Relaxed structures: Pmn21 Ag3PSe4(110) on P21/c As2S3(010)

2 cells of Ag3PSe4(110) on 3 of As2S3(010), with [1-1-1] along [201]; the film is strained by +4.9% and −4.4% in the plane and −0.3% along its normal. The learned potential PET-MAD placed the film on the substrate, for up to three pairs of terminations. DFT then relaxed up to 6 Å on each side of the interface, with the rest of the substrate held and the rest of the film rigid, and the same atoms of each slab alone.

The interface (60 Ag, 48 As, 20 P, 72 S and 80 Se atoms), relaxed in r2SCAN+rVV10:
280
Lattice="-4.3462 11.4716 0 -12.7733 0 0 0 0 60.48" pbc="T T F"
S -12.615 4.653 7.948
S -8.357 4.653 7.948
S -4.099 4.653 7.948
S -12.666 9.723 7.853
S -8.408 9.723 7.853
S -4.15 9.723 7.853
As -15.433 11.314 8.529
As -11.175 11.314 8.529
As -6.918 11.314 8.529
As -11.111 3.079 8.629
As -6.853 3.079 8.629
As -2.595 3.079 8.629
S -14.562 7.175 8.853
S -10.304 7.175 8.853
S -6.046 7.175 8.853
S -12.396 1.438 9.575
S -8.138 1.438 9.575
S -3.88 1.438 9.575
As -13.281 8.818 9.831
As -9.024 8.818 9.831
As -4.766 8.818 9.831
As -13.261 5.612 9.889
As -9.003 5.612 9.889
As -4.746 5.612 9.889
S -14.801 10.385 10.478
S -10.543 10.385 10.478
S -6.286 10.385 10.478
S -10.49 4.006 10.603
S -6.232 4.006 10.603
S -1.974 4.006 10.603
S -15.007 7.484 12.66
S -10.749 7.484 12.66
S -6.491 7.484 12.66
S -10.694 1.14 12.84
S -6.436 1.14 12.84
S -2.178 1.14 12.84
As -12.223 5.888 13.39
As -7.965 5.888 13.39
As -3.707 5.888 13.39
As -12.203 2.692 13.514
As -7.945 2.692 13.514
As -3.688 2.692 13.514
S -13.105 10.07 13.658
S -8.847 10.07 13.658
S -4.589 10.07 13.658
S -10.932 4.334 14.493
S -6.674 4.334 14.493
S -2.416 4.334 14.493
As -14.376 8.428 14.637
As -10.119 8.428 14.637
As -5.861 8.428 14.637
As -10.05 0.152 14.761
As -5.792 0.152 14.761
As -1.534 0.152 14.761
S -12.867 6.875 15.311
S -8.609 6.875 15.311
S -4.351 6.875 15.311
S -12.834 1.748 15.491
S -8.576 1.748 15.491
S -4.318 1.748 15.491
S -12.802 9.724 17.465
S -8.544 9.724 17.465
S -4.286 9.724 17.465
S -12.768 4.596 17.645
S -8.511 4.596 17.645
S -4.253 4.596 17.645
As -15.585 11.32 18.195
As -11.328 11.32 18.195
As -7.07 11.32 18.195
As -11.259 3.043 18.319
As -7.001 3.043 18.319
As -2.743 3.043 18.319
S -14.703 7.137 18.462
S -10.446 7.137 18.462
S -6.188 7.137 18.462
S -12.53 1.402 19.298
S -8.273 1.402 19.298
S -4.015 1.402 19.298
As -13.432 8.779 19.441
As -9.174 8.779 19.441
As -4.916 8.779 19.441
As -13.412 5.584 19.565
As -9.154 5.584 19.565
As -4.897 5.584 19.565
S -14.941 10.332 20.115
S -10.684 10.332 20.115
S -6.426 10.332 20.115
S -10.628 3.988 20.295
S -6.371 3.988 20.295
S -2.113 3.988 20.295
S -6.642 7.48 22.347
S -10.806 1.089 22.419
S -15.153 7.546 22.412
S -10.916 7.58 22.357
S -2.418 1.104 22.476
S -6.579 1.084 22.604
As -12.347 2.658 22.945
As -12.388 5.939 22.993
As -8.118 5.875 23.023
As -3.824 5.905 23.087
As -8.105 2.652 23.175
As -3.867 2.704 23.17
S -4.769 10.065 23.447
S -13.229 10.065 23.464
S -8.989 10.078 23.482
S -11.043 4.306 23.853
S -6.851 4.33 24.139
S -2.53 4.33 24.118
As -6.024 8.379 24.345
As -10.248 0.194 24.42
As -1.746 0.217 24.447
As -14.482 8.395 24.416
As -10.309 8.44 24.375
As -5.904 0.213 24.585
S -13.014 1.853 24.986
S -12.982 6.782 25.011
S -8.861 6.781 24.98
S -4.501 6.833 25.037
S -8.787 1.794 25.171
S -4.421 1.826 25.196
Se -11.249 4.175 27.12
Se -7.177 9.562 27.151
Ag -11.858 1.718 27.523
Se -6.521 5.061 27.495
Se -15.226 10.775 27.548
Ag -8.188 7.12 27.672
Ag -8.809 4.105 27.755
Ag -4.705 9.668 27.797
Se -1.775 1.263 28.323
Se -5.29 0.295 28.375
Se -13.94 5.921 28.502
Se -10.659 7.337 28.57
P -7.58 11.054 28.762
P -11.824 5.396 28.87
Ag -2.345 3.715 28.953
Se -8.854 1.584 29.175
Se -4.554 7.291 29.202
P -5.818 5.481 29.559
Ag -10.816 9.901 29.6
P -14.454 11.247 29.601
Se -4.69 3.632 30.08
Se -13.299 9.407 30.07
Ag -6.51 1.695 30.373
Ag -13.057 2.229 30.384
Ag -15.018 7.453 30.417
Ag -8.834 7.951 30.466
Se -11.509 4.341 30.814
Se -7.324 10.102 30.775
Se -11.739 0.003 31.094
Ag -8.894 3.439 31.104
Se -7.463 5.719 31.053
Ag -4.703 9.156 31.105
Ag -3.672 3.879 32.415
Ag -12.232 9.615 32.415
Se -6.302 0.457 32.642
Se -14.862 6.193 32.642
Ag -3.706 0.28 32.78
Se -1.777 2.044 32.786
Ag -12.265 6.016 32.78
Se -10.337 7.78 32.786
Ag -10.4 0.527 33.295
Ag -6.186 6.263 33.295
Se -8.925 2.629 33.728
Se -4.712 8.365 33.728
P -6.816 2.013 34.139
P -15.376 7.748 34.139
Se -5.508 3.818 34.27
Se -14.068 9.553 34.27
Se -12.271 4.086 34.72
Se -8.058 9.822 34.72
P -13.637 2.321 34.815
P -9.423 8.057 34.815
Se -12.338 0.547 35.189
Se -8.125 6.283 35.189
Ag -9.71 4.264 35.709
Ag -5.496 9.999 35.709
Se -6.756 1.115 36.188
Ag -3.711 4.562 36.218
Se -15.316 6.851 36.188
Ag -12.271 10.298 36.218
Se -2.488 2.283 36.337
Se -11.047 8.019 36.337
Ag -4.305 0.196 36.505
Ag -12.865 5.932 36.505
Ag -11.711 0.707 37.729
Ag -7.497 6.443 37.729
Se -10.127 3.021 37.956
Se -5.914 8.756 37.956
Ag -7.531 2.844 38.094
Se -5.602 4.608 38.1
Ag -3.317 8.579 38.094
Se -14.162 10.343 38.1
Ag -1.452 3.09 38.609
Ag -10.011 8.826 38.609
Se -12.751 5.192 39.042
Se -8.537 10.928 39.042
P -10.642 4.576 39.452
P -6.428 10.312 39.452
Se -0.774 0.645 39.584
Se -9.334 6.381 39.584
Se -7.537 0.913 40.034
Se -3.324 6.649 40.034
P -4.689 4.884 40.129
P -13.248 10.62 40.129
Se -3.39 3.111 40.503
Se -11.95 8.846 40.503
Ag -4.976 1.091 41.023
Ag -13.535 6.827 41.023
Ag -11.75 1.39 41.532
Se -10.582 3.678 41.502
Ag -7.536 7.125 41.532
Se -6.368 9.414 41.502
Se -6.313 4.846 41.65
Se -14.873 10.582 41.65
Ag -8.13 2.76 41.819
Ag -3.917 8.495 41.819
Ag -2.763 3.27 43.043
Ag -11.323 9.006 43.043
Se -13.953 5.584 43.27
Se -9.739 11.32 43.27
Se -0.868 1.435 43.414
Ag -11.356 5.407 43.408
Se -9.428 7.171 43.414
Ag -7.143 11.143 43.408
Ag -5.277 5.654 43.922
Ag -13.837 11.389 43.922
Se -8.016 2.019 44.356
Se -3.803 7.755 44.356
P -5.907 1.403 44.766
P -14.467 7.139 44.766
Se -4.599 3.209 44.898
Se -13.159 8.944 44.898
Se -11.362 3.477 45.348
Se -7.149 9.213 45.348
P -12.727 1.712 45.442
P -8.514 7.448 45.442
Se -7.215 5.674 45.817
Se -15.775 11.41 45.817
Ag -8.801 3.654 46.337
Ag -4.587 9.39 46.337
Se -5.847 0.506 46.816
Ag -2.802 3.953 46.846
Se -14.407 6.242 46.816
Ag -11.361 9.689 46.846
Se -1.579 1.674 46.964
Se -10.138 7.41 46.964
Ag -11.956 5.323 47.132
Ag -7.742 11.059 47.132
Ag -10.609 0.179 48.382
Ag -6.395 5.915 48.382
Se -8.889 2.288 48.525
Se -4.676 8.024 48.525
Se -4.567 3.971 48.927
Se -13.127 9.707 48.927
Ag -6.28 1.955 49.128
Ag -14.839 7.691 49.128
Ag -13.521 2.388 49.284
Ag -9.307 8.124 49.284
Se -11.751 4.272 49.488
Se -7.537 10.008 49.488
P -9.643 3.765 50.011
P -5.429 9.501 50.011
Se -8.463 5.661 50.074
Se -17.023 11.396 50.074
Ag -4.019 0.685 50.643
Ag -12.579 6.421 50.643
P -3.577 4.188 50.958
P -12.137 9.924 50.958
Se -6.527 0.3 51.264
Se -2.314 6.035 51.264
Ag -10.474 0.475 51.394
Se -2.308 2.439 51.363
Ag -6.26 6.211 51.394
Se -10.868 8.175 51.363
Ag -7.093 2.94 51.838
Ag -15.652 8.675 51.838
Se -9.704 2.884 52.027
Se -5.49 8.62 52.027
Se -5.048 4.259 52.618
Se -13.608 9.995 52.618

The strained slab of Pmn21 Ag3PSe4(110) alone (60 Ag, 20 P and 80 Se atoms), relaxed in r2SCAN+rVV10:
160
Lattice="-4.3462 11.4716 0 -12.7733 0 0 0 0 40.32" pbc="T T F"
Se -10.933 3.963 7.389
Se -6.719 9.699 7.39
Se -6.609 5.255 7.854
Se -15.169 10.991 7.854
Ag -12.133 1.779 8.115
Ag -7.92 7.514 8.115
Se -5.098 0.176 8.415
Se -13.658 5.912 8.414
Ag -8.589 3.767 8.49
Ag -4.376 9.503 8.49
Se -1.901 1.596 8.768
Se -10.461 7.332 8.768
P -11.581 5.367 8.965
P -7.367 11.103 8.965
Ag -2.228 4.203 9.717
Ag -10.788 9.939 9.719
Se -8.547 1.511 9.864
P -5.804 5.58 9.882
Se -4.334 7.247 9.864
P -14.364 11.316 9.882
Se -4.662 3.704 10.342
Se -13.222 9.44 10.342
Ag -5.897 1.362 10.581
Ag -14.457 7.098 10.581
Ag -13.055 2.307 10.82
Ag -8.842 8.043 10.819
Se -11.504 4.438 11.026
Se -7.291 10.173 11.026
Se -11.665 0.062 11.382
Se -7.451 5.797 11.382
Ag -8.966 3.591 11.496
Ag -4.753 9.327 11.496
Ag -3.665 3.913 12.727
Ag -12.225 9.649 12.727
Se -6.295 0.491 12.954
Se -14.855 6.227 12.954
Ag -3.699 0.314 13.092
Se -1.77 2.078 13.098
Ag -12.258 6.05 13.092
Se -10.33 7.814 13.098
Ag -10.393 0.561 13.606
Ag -6.179 6.297 13.606
Se -8.918 2.663 14.04
Se -4.705 8.398 14.04
P -6.809 2.046 14.45
P -15.369 7.782 14.45
Se -5.501 3.852 14.581
Se -14.061 9.587 14.581
Se -12.264 4.12 15.032
Se -8.051 9.856 15.032
P -13.63 2.355 15.126
P -9.416 8.091 15.126
Se -12.331 0.581 15.501
Se -8.117 6.317 15.501
Ag -9.703 4.298 16.021
Ag -5.489 10.033 16.021
Se -6.749 1.149 16.5
Ag -3.704 4.596 16.53
Se -15.309 6.885 16.5
Ag -12.264 10.332 16.53
Se -2.481 2.317 16.648
Se -11.04 8.053 16.648
Ag -4.298 0.23 16.816
Ag -12.857 5.966 16.816
Ag -11.704 0.741 18.041
Ag -7.49 6.476 18.041
Se -10.12 3.054 18.268
Se -5.907 8.79 18.268
Ag -7.524 2.877 18.406
Se -5.595 4.641 18.412
Ag -3.31 8.613 18.406
Se -14.155 10.377 18.412
Ag -1.444 3.124 18.92
Ag -10.004 8.86 18.92
Se -12.744 5.226 19.354
Se -8.53 10.962 19.354
P -10.634 4.61 19.764
P -6.421 10.345 19.764
Se -0.767 0.679 19.895
Se -9.327 6.415 19.895
Se -7.53 0.947 20.346
Se -3.316 6.683 20.346
P -4.682 4.918 20.44
P -13.241 10.654 20.44
Se -3.383 3.144 20.815
Se -11.943 8.88 20.815
Ag -4.968 1.125 21.335
Ag -13.528 6.861 21.335
Ag -11.743 1.423 21.844
Se -10.575 3.712 21.814
Ag -7.529 7.159 21.844
Se -6.361 9.448 21.814
Se -6.306 4.88 21.962
Se -14.866 10.616 21.962
Ag -8.123 2.794 22.13
Ag -3.91 8.529 22.13
Ag -2.756 3.304 23.354
Ag -11.316 9.04 23.354
Se -13.946 5.618 23.582
Se -9.732 11.354 23.582
Se -0.861 1.469 23.725
Ag -11.349 5.441 23.72
Se -9.421 7.205 23.725
Ag -7.136 11.177 23.72
Ag -5.27 5.687 24.234
Ag -13.829 11.423 24.234
Se -8.009 2.053 24.668
Se -3.796 7.789 24.668
P -5.9 1.437 25.078
P -14.46 7.173 25.078
Se -4.592 3.242 25.209
Se -13.152 8.978 25.209
Se -11.355 3.511 25.66
Se -7.142 9.246 25.66
P -12.72 1.746 25.754
P -8.507 7.481 25.754
Se -7.208 5.708 26.129
Se -15.768 11.443 26.129
Ag -8.794 3.688 26.648
Ag -4.58 9.424 26.648
Se -5.84 0.54 27.127
Se -14.4 6.276 27.127
Ag -2.795 3.987 27.158
Ag -11.354 9.723 27.158
Se -1.571 1.708 27.276
Se -10.131 7.443 27.276
Ag -11.948 5.357 27.444
Ag -7.735 11.093 27.444
Ag -10.602 0.212 28.694
Ag -6.388 5.948 28.694
Se -8.882 2.322 28.837
Se -4.669 8.058 28.837
Se -4.56 4.005 29.239
Se -13.12 9.741 29.239
Ag -6.272 1.989 29.439
Ag -14.832 7.725 29.439
Ag -13.514 2.422 29.595
Ag -9.3 8.158 29.595
Se -11.744 4.306 29.8
Se -7.53 10.041 29.8
P -9.636 3.799 30.323
P -5.422 9.535 30.323
Se -8.456 5.694 30.385
Se -17.016 11.43 30.385
Ag -4.012 0.719 30.955
Ag -12.572 6.455 30.955
P -3.57 4.221 31.269
P -12.13 9.957 31.269
Se -6.52 0.333 31.576
Se -2.307 6.069 31.576
Ag -10.466 0.508 31.706
Se -2.301 2.473 31.675
Ag -6.253 6.244 31.706
Se -10.861 8.209 31.675
Ag -7.086 2.973 32.15
Ag -15.645 8.709 32.15
Se -9.697 2.918 32.339
Se -5.483 8.653 32.339
Se -5.041 4.293 32.93
Se -13.601 10.029 32.93
